Relaxed structures from a DFT study of Se on Te's site at the coherent twin boundary on (111) in ZnTe (F-43m)

They can include metastable forms and reference structures, such as a clean host or a free molecule. Learned potentials proposed many of the starting structures, and made any amorphous part.

A guest at one site (SeTe119Zn120), relaxed in r2SCAN:
240
Lattice="12.9704 -7.4884 0 0 14.9769 0 0 0 35.3345" pbc="T T T"
Zn 0 0 0.127
Te 10.828 -3.777 2.631
Te 6.481 -3.741 2.63
Se 0 0.001 2.632
Te 4.285 0.001 2.631
Te 8.647 0.001 2.635
Te 2.143 3.711 2.631
Te 6.49 3.747 2.63
Te 10.829 3.778 2.631
Te 0 7.484 2.63
Te 4.324 7.489 2.635
Te 8.686 7.489 2.631
Te 2.143 11.267 2.631
Zn 8.646 -4.991 3.506
Zn 10.814 -1.269 3.508
Zn 2.048 -1.182 3.465
Zn 6.464 -1.241 3.508
Zn 0 2.365 3.465
Zn 4.326 2.498 3.506
Zn 8.664 2.511 3.508
Zn 2.158 6.219 3.508
Zn 6.507 6.248 3.508
Zn 10.923 6.307 3.465
Zn 0.001 9.983 3.506
Zn 4.308 10 3.508
Te 2.141 -1.235 6.123
Te 0.001 2.473 6.123
Te 10.83 6.253 6.123
Te 8.648 -4.992 6.154
Te 10.808 -1.253 6.154
Te 6.481 -1.243 6.154
Te 4.323 2.497 6.155
Te 8.653 2.499 6.154
Te 2.164 6.236 6.154
Te 6.49 6.245 6.154
Te 0.001 9.986 6.154
Te 4.318 9.987 6.154
Zn 10.812 -6.241 7.043
Zn 4.308 -2.486 7.019
Zn 8.643 -2.497 7.042
Zn 2.159 1.247 7.043
Zn 10.813 1.246 7.042
Zn 6.487 1.254 7.042
Zn 0.001 4.975 7.019
Zn 4.329 4.991 7.042
Zn 8.664 5.003 7.019
Zn 2.158 8.734 7.042
Zn 6.485 8.742 7.042
Zn 0.001 12.485 7.043
Te 10.809 -6.24 9.699
Te 4.317 -2.492 9.683
Te 8.644 -2.495 9.699
Te 2.162 1.249 9.699
Te 10.81 1.246 9.699
Te 6.487 1.251 9.699
Te 0 4.985 9.683
Te 4.327 4.993 9.699
Te 8.654 4.997 9.683
Te 2.161 8.734 9.699
Te 6.484 8.74 9.699
Te 0 12.481 9.699
Zn 8.646 -4.991 10.586
Zn 10.812 -1.253 10.581
Zn 2.161 -1.247 10.587
Zn 6.48 -1.247 10.581
Zn 0 2.496 10.587
Zn 4.325 2.497 10.586
Zn 8.65 2.502 10.581
Zn 2.159 6.236 10.581
Zn 6.491 6.241 10.581
Zn 10.81 6.242 10.587
Zn 0 9.984 10.586
Zn 4.321 9.99 10.581
Te 8.647 -4.992 13.233
Te 2.162 -1.248 13.233
Te 6.484 -1.248 13.228
Te 10.81 -1.249 13.228
Te 0.001 2.497 13.233
Te 4.324 2.497 13.233
Te 8.648 2.498 13.228
Te 2.161 6.239 13.229
Te 6.488 6.24 13.228
Te 10.809 6.241 13.233
Te 0 9.985 13.233
Te 4.323 9.987 13.228
Zn 6.485 -3.743 14.115
Zn 10.809 -3.744 14.116
Zn 0 0 14.116
Zn 4.324 0 14.116
Zn 8.647 0 14.11
Zn 2.162 3.745 14.116
Zn 6.486 3.745 14.115
Zn 10.809 3.744 14.116
Zn 0 7.488 14.115
Zn 4.324 7.489 14.11
Zn 8.647 7.489 14.116
Zn 2.162 11.233 14.116
Te 6.485 -3.744 16.764
Te 10.809 -3.744 16.765
Te 0 0 16.765
Te 4.324 0 16.765
Te 8.647 0 16.76
Te 2.162 3.745 16.765
Te 6.486 3.745 16.764
Te 10.809 3.744 16.765
Te 0 7.488 16.764
Te 4.324 7.489 16.76
Te 8.647 7.489 16.765
Te 2.162 11.233 16.765
Zn 10.809 -6.24 17.649
Zn 4.324 -2.496 17.649
Zn 8.647 -2.495 17.648
Zn 2.162 1.248 17.649
Zn 6.486 1.248 17.648
Zn 10.808 1.247 17.648
Zn 0 4.992 17.649
Zn 4.324 4.993 17.648
Zn 8.647 4.992 17.649
Zn 2.163 8.736 17.648
Zn 6.485 8.737 17.648
Zn 0 12.481 17.649
Te 10.809 -6.24 20.298
Te 4.324 -2.496 20.298
Te 8.647 -2.496 20.297
Te 2.162 1.248 20.298
Te 6.486 1.248 20.297
Te 10.809 1.248 20.297
Te 0 4.992 20.298
Te 4.324 4.993 20.297
Te 8.647 4.992 20.298
Te 2.162 8.736 20.297
Te 6.485 8.736 20.297
Te 0 12.481 20.298
Zn 8.647 -4.992 21.181
Zn 2.162 -1.248 21.182
Zn 6.485 -1.248 21.182
Zn 10.809 -1.248 21.182
Zn 0 2.496 21.182
Zn 4.324 2.496 21.181
Zn 8.647 2.496 21.182
Zn 2.162 6.24 21.182
Zn 6.486 6.24 21.183
Zn 10.809 6.24 21.182
Zn 0 9.984 21.181
Zn 4.324 9.985 21.182
Te 8.648 -4.993 23.83
Te 2.162 -1.248 23.83
Te 6.485 -1.249 23.831
Te 10.81 -1.248 23.831
Te 0 2.496 23.83
Te 4.323 2.496 23.83
Te 8.647 2.497 23.831
Te 2.161 6.24 23.831
Te 6.486 6.239 23.831
Te 10.809 6.24 23.83
Te 0 9.985 23.83
Te 4.324 9.985 23.831
Zn 6.487 -3.746 24.722
Zn 10.809 -3.745 24.72
Zn 0 0 24.72
Zn 4.323 0 24.721
Zn 8.647 0 24.718
Zn 2.162 3.743 24.721
Zn 6.484 3.743 24.722
Zn 10.809 3.744 24.72
Zn 0 7.49 24.722
Zn 4.324 7.488 24.718
Zn 8.647 7.488 24.721
Zn 2.161 11.233 24.72
Te 6.49 -3.747 27.38
Te 10.81 -3.745 27.379
Te 0 0 27.378
Te 4.323 -0.001 27.379
Te 8.647 0 27.376
Te 2.161 3.744 27.379
Te 6.481 3.741 27.38
Te 10.809 3.745 27.379
Te 0 7.494 27.38
Te 4.324 7.488 27.376
Te 8.648 7.488 27.379
Te 2.162 11.233 27.379
Zn 8.652 -4.995 28.275
Zn 2.161 -1.248 28.268
Zn 6.486 -1.249 28.264
Zn 10.81 -1.247 28.264
Zn 0 2.495 28.268
Zn 4.319 2.493 28.275
Zn 8.646 2.496 28.264
Zn 2.161 6.241 28.264
Zn 6.485 6.239 28.264
Zn 10.81 6.241 28.268
Zn 0 9.99 28.274
Zn 4.325 9.984 28.264
Te 8.658 -4.999 30.923
Te 2.162 -1.248 30.916
Te 6.487 -1.25 30.91
Te 10.81 -1.246 30.91
Te 0 2.496 30.916
Te 4.313 2.49 30.924
Te 8.645 2.495 30.91
Te 2.161 6.243 30.91
Te 6.484 6.238 30.91
Te 10.809 6.24 30.916
Te 0 9.997 30.923
Te 4.326 9.984 30.91
Zn 10.822 -6.248 31.817
Zn 4.325 -2.497 31.793
Zn 8.65 -2.497 31.793
Zn 2.149 1.24 31.817
Zn 6.483 1.246 31.793
Zn 10.809 1.251 31.793
Zn 0 4.994 31.793
Zn 4.321 4.991 31.793
Zn 8.646 4.991 31.793
Zn 2.162 8.739 31.793
Zn 6.488 8.735 31.793
Zn 0 12.496 31.817
Te 4.322 -2.495 34.439
Te 8.649 -2.496 34.44
Te 6.484 1.247 34.44
Te 10.808 1.25 34.44
Te 0 4.991 34.439
Te 4.322 4.992 34.44
Te 8.649 4.993 34.439
Te 2.162 8.738 34.44
Te 6.487 8.736 34.44
Te 10.831 -6.253 34.472
Te 2.14 1.236 34.473
Te 0 12.506 34.472
Zn 6.484 -3.743 35.318
Zn 10.807 -3.747 35.322
Zn 4.322 0.003 35.322
Zn 8.647 0 35.324
Zn 2.164 3.741 35.322
Zn 6.487 3.745 35.318
Zn 10.813 3.745 35.322
Zn 0 7.487 35.318
Zn 4.324 7.489 35.324
Zn 8.649 7.492 35.321
Zn 2.158 11.233 35.321

A guest at one site (SeTe119Zn120), relaxed in r2SCAN:
240
Lattice="12.9704 -7.4884 0 0 14.9769 0 0 0 35.3345" pbc="T T T"
Te 6.486 -3.744 2.633
Te 10.809 -3.744 2.633
Te 0 0 2.633
Te 4.323 0 2.633
Te 8.647 0 2.636
Te 2.162 3.745 2.633
Te 6.485 3.744 2.633
Te 10.809 3.745 2.633
Te 0 7.489 2.633
Te 4.324 7.489 2.636
Te 8.647 7.489 2.633
Te 2.162 11.233 2.633
Zn 8.648 -4.992 3.518
Zn 2.162 -1.248 3.517
Zn 6.484 -1.248 3.519
Zn 10.81 -1.248 3.519
Zn 0 2.497 3.517
Zn 4.323 2.496 3.518
Zn 8.647 2.498 3.519
Zn 2.161 6.24 3.519
Zn 6.486 6.24 3.519
Zn 10.809 6.241 3.517
Zn 0 9.986 3.518
Zn 4.324 9.986 3.519
Te 8.648 -4.993 6.166
Te 2.161 -1.247 6.166
Te 6.483 -1.249 6.167
Te 10.811 -1.249 6.167
Te 0 2.496 6.166
Te 4.323 2.496 6.166
Te 8.648 2.499 6.167
Te 2.16 6.239 6.167
Te 6.488 6.24 6.167
Te 10.81 6.241 6.166
Te 0 9.986 6.166
Te 4.323 9.988 6.167
Zn 10.81 -6.241 7.057
Zn 4.32 -2.494 7.063
Zn 8.647 -2.496 7.053
Zn 2.161 1.248 7.057
Zn 6.486 1.249 7.053
Zn 10.809 1.248 7.053
Zn 0 4.988 7.063
Zn 4.324 4.993 7.053
Zn 8.651 4.995 7.064
Zn 2.162 8.736 7.053
Zn 6.485 8.737 7.053
Zn 0 12.483 7.057
Te 10.809 -6.241 9.716
Te 4.313 -2.49 9.724
Te 8.645 -2.496 9.71
Te 2.162 1.248 9.716
Te 6.487 1.25 9.71
Te 10.81 1.246 9.71
Te 0 4.98 9.724
Te 4.326 4.993 9.71
Te 8.658 4.999 9.724
Te 2.161 8.734 9.71
Te 6.484 8.738 9.71
Te 0 12.481 9.716
Zn 8.645 -4.992 10.598
Zn 10.808 -1.251 10.598
Zn 2.148 -1.24 10.621
Zn 6.483 -1.247 10.598
Zn 0 2.481 10.621
Zn 4.325 2.497 10.598
Zn 8.649 2.497 10.598
Zn 2.162 6.238 10.598
Zn 6.487 6.242 10.598
Zn 10.822 6.248 10.621
Zn 0 9.983 10.598
Zn 4.321 9.985 10.598
Te 8.649 -4.994 13.242
Te 6.485 -1.247 13.243
Te 10.808 -1.25 13.243
Te 4.322 2.495 13.242
Te 8.649 2.496 13.243
Te 2.162 6.239 13.243
Te 6.486 6.241 13.243
Te 0 9.986 13.242
Te 4.322 9.985 13.243
Te 2.141 -1.236 13.275
Te 0 2.471 13.275
Te 10.83 6.252 13.275
Zn 6.487 -3.745 14.121
Zn 10.813 -3.745 14.124
Zn 4.322 -0.004 14.124
Zn 8.647 0 14.127
Zn 2.158 3.744 14.124
Zn 6.484 3.743 14.12
Zn 10.807 3.747 14.124
Zn 0 7.49 14.121
Zn 4.324 7.488 14.126
Zn 8.649 7.485 14.124
Zn 2.164 11.236 14.124
Zn 0 0 14.263
Te 10.829 -3.778 16.768
Te 6.49 -3.747 16.768
Se 0 -0.001 16.768
Te 4.285 -0.001 16.768
Te 8.647 0 16.773
Te 2.142 3.71 16.768
Te 6.481 3.741 16.767
Te 10.828 3.778 16.768
Te 0 7.493 16.767
Te 4.324 7.488 16.773
Te 8.686 7.488 16.768
Te 2.143 11.266 16.768
Zn 10.923 -6.307 17.601
Zn 4.325 -2.498 17.644
Zn 8.664 -2.511 17.646
Zn 2.048 1.182 17.601
Zn 6.464 1.241 17.646
Zn 10.814 1.269 17.646
Zn 0 4.994 17.644
Zn 4.307 4.977 17.645
Zn 8.645 4.991 17.644
Zn 6.507 8.729 17.645
Zn 2.157 8.758 17.646
Zn 0 12.612 17.601
Te 10.83 -6.253 20.26
Te 4.323 -2.496 20.293
Te 8.653 -2.498 20.292
Te 2.141 1.236 20.26
Te 6.481 1.244 20.292
Te 10.808 1.253 20.292
Te 0 4.992 20.293
Te 4.318 4.99 20.292
Te 8.647 4.992 20.293
Te 2.163 8.742 20.292
Te 6.49 8.732 20.292
Te 0 12.505 20.26
Zn 8.664 -5.002 21.152
Zn 6.487 -1.253 21.174
Zn 2.159 -1.247 21.174
Zn 10.812 -1.245 21.174
Zn 0 2.492 21.174
Zn 4.307 2.486 21.152
Zn 8.642 2.497 21.174
Zn 2.159 6.243 21.174
Zn 6.484 6.236 21.174
Zn 10.812 6.242 21.174
Zn 0 10.003 21.152
Zn 4.328 9.985 21.174
Te 8.655 -4.997 23.806
Te 2.161 -1.248 23.82
Te 6.487 -1.25 23.821
Te 10.809 -1.246 23.821
Te 0 2.495 23.82
Te 4.316 2.491 23.806
Te 8.645 2.496 23.821
Te 2.161 6.242 23.821
Te 6.484 6.238 23.821
Te 10.809 6.241 23.82
Te 0 9.993 23.806
Te 4.326 9.984 23.821
Zn 6.493 -3.749 24.703
Zn 10.809 -3.744 24.707
Zn 0 0 24.71
Zn 4.323 -0.001 24.707
Zn 8.647 0 24.71
Zn 2.161 3.744 24.707
Zn 6.478 3.74 24.703
Zn 10.808 3.744 24.707
Zn 0 7.497 24.703
Zn 4.323 7.488 24.71
Zn 8.647 7.488 24.707
Zn 2.162 11.233 24.707
Te 6.488 -3.746 27.363
Te 10.809 -3.744 27.366
Te 0 0 27.368
Te 4.324 0 27.366
Te 8.647 0 27.368
Te 2.162 3.745 27.366
Te 6.483 3.743 27.363
Te 10.809 3.744 27.366
Te 0 7.492 27.363
Te 4.324 7.489 27.368
Te 8.647 7.489 27.366
Te 2.162 11.233 27.366
Zn 8.648 -4.993 28.256
Zn 2.162 -1.248 28.255
Zn 6.485 -1.249 28.253
Zn 10.81 -1.247 28.254
Zn 0 2.497 28.255
Zn 4.323 2.496 28.256
Zn 8.646 2.497 28.253
Zn 2.161 6.242 28.253
Zn 6.485 6.239 28.253
Zn 10.808 6.24 28.255
Zn 0 9.986 28.256
Zn 4.325 9.986 28.253
Te 8.647 -4.992 30.902
Te 2.162 -1.248 30.901
Te 6.485 -1.248 30.901
Te 10.809 -1.248 30.901
Te 0 2.497 30.901
Te 4.323 2.496 30.902
Te 8.646 2.497 30.901
Te 2.161 6.241 30.901
Te 6.485 6.24 30.901
Te 10.808 6.241 30.901
Te 0 9.985 30.902
Te 4.324 9.985 30.901
Zn 10.809 -6.24 31.786
Zn 4.324 -2.496 31.786
Zn 8.647 -2.495 31.786
Zn 2.162 1.248 31.786
Zn 6.485 1.248 31.786
Zn 10.808 1.248 31.786
Zn 0 4.993 31.786
Zn 4.323 4.993 31.786
Zn 8.647 4.993 31.786
Zn 2.162 8.737 31.786
Zn 6.485 8.736 31.786
Zn 0 12.481 31.786
Te 10.809 -6.24 34.434
Te 4.324 -2.496 34.434
Te 8.647 -2.495 34.435
Te 2.162 1.248 34.434
Te 6.486 1.248 34.435
Te 10.808 1.248 34.435
Te 0 4.993 34.435
Te 4.323 4.993 34.435
Te 8.647 4.993 34.434
Te 2.162 8.737 34.435
Te 6.485 8.737 34.435
Te 0 12.481 34.434
Zn 6.486 -3.744 35.319
Zn 10.809 -3.744 35.319
Zn 0 0 35.319
Zn 4.324 0 35.319
Zn 8.647 0 35.321
Zn 2.162 3.745 35.319
Zn 6.485 3.744 35.319
Zn 10.809 3.745 35.319
Zn 0 7.489 35.319
Zn 4.324 7.489 35.321
Zn 8.647 7.489 35.319
Zn 2.162 11.233 35.319
